Relaxed structures: Fm-3m Co(111) on Fm-3m Ni(111)

1 cell of Co(111) on 1 of Ni(111), with [01-1] along [10-1]; the film is strained by −0.9% and −0.9% in the plane and +1.1% along its normal. The learned potential PET-MAD placed the film on the substrate, for up to three pairs of terminations. DFT then relaxed up to 6 Å on each side of the interface, with the rest of the substrate held and the rest of the film rigid, and the same atoms of each slab alone.

The interface (Co6Ni6), relaxed in r2SCAN+rVV10:
12
Lattice="2.4529 0 0 -1.2265 2.1243 0 0 0 35.84" pbc="T T F"
Ni 1.227 0.708 6.817
Ni 0 1.416 8.819
Ni 0 0 10.822
Ni 1.225 0.709 12.822
Ni 0 1.415 14.816
Ni 2.449 0 16.829
Co 1.216 0.706 18.842
Co -0.013 1.413 20.857
Co 1.214 2.119 22.882
Co 1.213 0.703 24.912
Co -0.013 1.411 26.955
Co 1.213 2.12 28.998

The strained slab of Fm-3m Co(111) alone (Co6), relaxed in r2SCAN+rVV10:
6
Lattice="2.4529 0 0 -1.2265 2.1243 0 0 0 24" pbc="T T F"
Co 1.216 0.702 6.988
Co -0.013 1.411 8.947
Co 1.212 2.121 10.996
Co 1.214 0.703 13.022
Co -0.012 1.411 15.065
Co 1.214 2.119 17.108
